Relaxed structures from a DFT study of these cases:
- the sublimation Zr2(NMe2)8(s) → Zr2(NMe2)8(g); molecular crystal, 2 formula units per primitive cell, hypothetical packing copied from the Hf analogue
- the sublimation 1/2 Zr2(NMe2)8(s) → ZrC8H24N4(g); molecular crystal, 2 formula units per primitive cell, hypothetical packing copied from the Hf analogue
- gaseous Zr2(NMe2)8 in the saturated vapor over solid Zr2(NMe2)8; molecular crystal, 2 formula units per primitive cell, hypothetical packing copied from the Hf analogue
- gaseous ZrC8H24N4 in the saturated vapor over solid Zr2(NMe2)8; molecular crystal, 2 formula units per primitive cell, hypothetical packing copied from the Hf analogue
- gaseous ZrC8H24N4, the monomer of Zr2(NMe2)8; 2 formula units per primitive cell, hypothetical packing copied from the Hf analogue

They can include metastable forms, forms that only their symmetry keeps from distorting, and reference structures, such as a clean host or a free molecule. Many lattices were held, and may come from another functional.

The crystal (ZrC8H24N4), relaxed in rev-vdW-DF2 with the lattice free:
{"group": "C2/c", "cell": {"a": 20.255, "b": 8.459, "c": 15.769, "beta": 111.99}, "sites": [["C", "8f", 0.01, 0.4638, 0.8537], ["C", "8f", 0.0545, 0.1224, 0.1825], ["C", "8f", 0.0644, 0.2237, 0.9316], ["C", "8f", 0.109, 0.1734, 0.5552], ["C", "8f", 0.1441, 0.11, 0.3339], ["C", "8f", 0.1473, 0.4243, 0.6237], ["C", "8f", 0.197, 0.453, 0.904], ["C", "8f", 0.2402, 0.257, 0.8306], ["H", "8f", 0.0011, 0.4785, 0.5833], ["H", "8f", 0.0168, 0.054, 0.1252], ["H", "8f", 0.0227, 0.2119, 0.2019], ["H", "8f", 0.0314, 0.2292, 0.9739], ["H", "8f", 0.039, 0.4968, 0.2038], ["H", "8f", 0.0514, 0.4493, 0.3554], ["H", "8f", 0.0732, 0.2262, 0.4891], ["H", "8f", 0.0751, 0.0985, 0.9222], ["H", "8f", 0.0873, 0.0565, 0.5615], ["H", "8f", 0.0905, 0.1874, 0.1559], ["H", "8f", 0.1118, 0.494, 0.5641], ["H", "8f", 0.1164, 0.279, 0.9709], ["H", "8f", 0.1165, 0.1974, 0.3617], ["H", "8f", 0.1513, 0.4974, 0.4162], ["H", "8f", 0.1584, 0.4974, 0.6855], ["H", "8f", 0.1611, 0.1532, 0.5483], ["H", "8f", 0.1752, 0.0309, 0.3903], ["H", "8f", 0.1821, 0.1775, 0.312], ["H", "8f", 0.1983, 0.4087, 0.6133], ["H", "8f", 0.2213, 0.2867, 0.1029], ["H", "8f", 0.2221, 0.4496, 0.379], ["H", "8f", 0.2269, 0.1571, 0.782], ["H", "8f", 0.2316, 0.1529, 0.195], ["H", "8f", 0.237, 0.4163, 0.9716], ["N", "8f", 0.0285, 0.2995, 0.8422], ["N", "8f", 0.094, 0.0206, 0.2588], ["N", "8f", 0.1167, 0.2735, 0.6327], ["N", "8f", 0.1768, 0.3219, 0.8406], ["Zr", "8f", 0.0854, 0.2217, 0.7429]]}

A free molecule (16 C, 48 H, 8 N and 2 Zr atoms), relaxed in rev-vdW-DF2:
74
pbc="F F F"
H 1.276 -4.593 1.57
H -0.423 -4.302 1.09
H -0.026 -4.734 2.778
H 0.988 -3.075 4.24
H 2.364 -2.963 3.112
H 1.473 -1.491 3.582
H 0.114 1.964 3.345
H 1.164 0.636 2.811
H 0.234 0.483 4.332
H -3.014 0.17 2.556
H -2.347 1.738 3.093
H -2.276 0.321 4.176
H -2.726 -3.824 2.432
H -3.844 -2.423 2.429
H -2.186 -2.254 3.076
H -2.711 -2.745 -1.074
H -4.146 -2.759 -0.021
H -2.996 -4.118 0.029
H 2.018 4.298 0.42
H 2.853 2.721 0.32
H 2.07 3.226 1.845
H -0.41 3.341 1.933
H -1.353 2.744 0.552
H -0.501 4.314 0.441
H -1.102 1.48 -4.667
H 0.602 1.097 -4.279
H 0.137 2.759 -4.743
H -1.049 4.167 -3.154
H -1.584 3.489 -1.594
H -2.364 2.964 -3.111
H 3.832 2.633 -2.221
H 2.134 3.185 -2.149
H 2.796 2.567 -3.682
H 3.216 0.182 -3.945
H 2.916 -0.93 -2.582
H 4.289 0.202 -2.524
H 2.798 -1.375 1.286
H 2.526 0.383 1.083
H 3.401 -0.522 -0.168
H -2.784 1.123 -1.537
H -2.6 0.941 0.234
H -3.352 -0.36 -0.709
H 1.707 -2.17 -1.779
H 0.28 -2.596 -0.838
H 1.892 -2.878 -0.146
H -1.481 -1.879 -2.25
H -0.087 -0.861 -2.602
H -1.717 -0.261 -2.978
N 0.437 -2.736 2.215
N -0.905 0.276 2.543
N -2.308 -2.335 0.956
N 0.745 2.591 0.309
N -0.406 2.178 -2.771
N 2.378 1.075 -2.209
C 0.31 -4.145 1.897
C 1.351 -2.554 3.326
C 0.196 0.861 3.288
C -2.19 0.639 3.115
C -2.786 -2.725 2.277
C -3.065 -3.012 -0.071
C 1.974 3.235 0.739
C -0.427 3.275 0.827
C -0.182 1.862 -4.169
C -1.389 3.236 -2.648
C 2.803 2.42 -2.58
C 3.228 0.091 -2.836
C 2.562 -0.582 0.55
C -2.553 0.404 -0.727
N 1.282 -0.835 -0.124
N -1.224 -0.198 -0.905
C 1.303 -2.165 -0.749
C -1.136 -0.828 -2.23
Zr -0.561 -1.216 1.152
Zr 0.563 1.178 -1.19

A free molecule (8 C, 24 H, 4 N and 1 Zr atoms), relaxed in rev-vdW-DF2:
37
pbc="F F F"
H -0.071 -2.497 -2.908
H -0.552 -2.709 -1.201
H 1.076 -3.213 -1.741
H 2.765 -1.44 -2.258
H 1.643 -0.72 -3.446
H 2.28 0.271 -2.101
H 1.45 3.44 0.542
H 1.07 2.536 -0.949
H 2.745 2.567 -0.328
H 1.894 0.374 2.567
H 1.907 2.158 2.637
H 3.233 1.29 1.816
H 0.042 -3.279 1.818
H 0.557 -2.105 3.066
H 1.301 -2.074 1.443
H -2.68 -0.753 1.776
H -1.874 -1.333 3.263
H -2.348 -2.495 1.994
H -2.077 3.08 -0.315
H -1.632 2.094 1.104
H -3.242 1.901 0.356
H -3.356 0.791 -1.935
H -1.822 0.214 -2.654
H -2.17 1.966 -2.563
N 0.787 -1.109 -1.538
N 1.393 1.318 0.749
N -0.664 -1.287 1.516
N -1.622 1.036 -0.729
C 0.29 -2.437 -1.86
C 1.915 -0.733 -2.369
C 1.677 2.513 -0.026
C 2.137 1.282 1.992
C 0.345 -2.224 1.983
C -1.945 -1.474 2.164
C -2.167 2.069 0.136
C -2.269 0.999 -2.025
Zr -0.016 -0.018 0.024

A free molecule (8 C, 24 H, 4 N and 1 Zr atoms), relaxed in rev-vdW-DF2:
37
pbc="F F F"
H 2.777 0.506 2.517
H 1.387 -0.614 2.475
H 1.284 0.897 3.42
H 1.029 3.026 0.394
H 1.042 3.067 2.18
H 2.548 2.721 1.288
H -1.383 -3.136 1.87
H -1.072 -3.034 0.114
H -2.72 -2.756 0.751
H -3.158 -0.583 1.999
H -1.783 0.534 2.228
H -1.835 -1.009 3.125
H 3.263 -1.187 -1.786
H 2.819 -2.63 -0.834
H 3.043 -1.054 -0.018
H -0.372 -1.55 -2.427
H 0.737 -2.94 -2.263
H 1.228 -1.511 -3.219
H -2.647 2.664 -1.204
H -3 1.063 -0.491
H -2.923 1.256 -2.265
H -0.677 1.622 -3.326
H 0.768 1.63 -2.277
H -0.357 3.017 -2.254
N 1.138 1.13 1.303
N -1.337 -1.17 1.056
N 1.247 -1.223 -1.104
N -1.048 1.263 -1.255
C 1.669 0.455 2.476
C 1.452 2.544 1.29
C -1.64 -2.582 0.942
C -2.058 -0.534 2.146
C 2.651 -1.536 -0.927
C 0.69 -1.831 -2.301
C -2.463 1.574 -1.305
C -0.301 1.91 -2.321
Zr 0 0 0
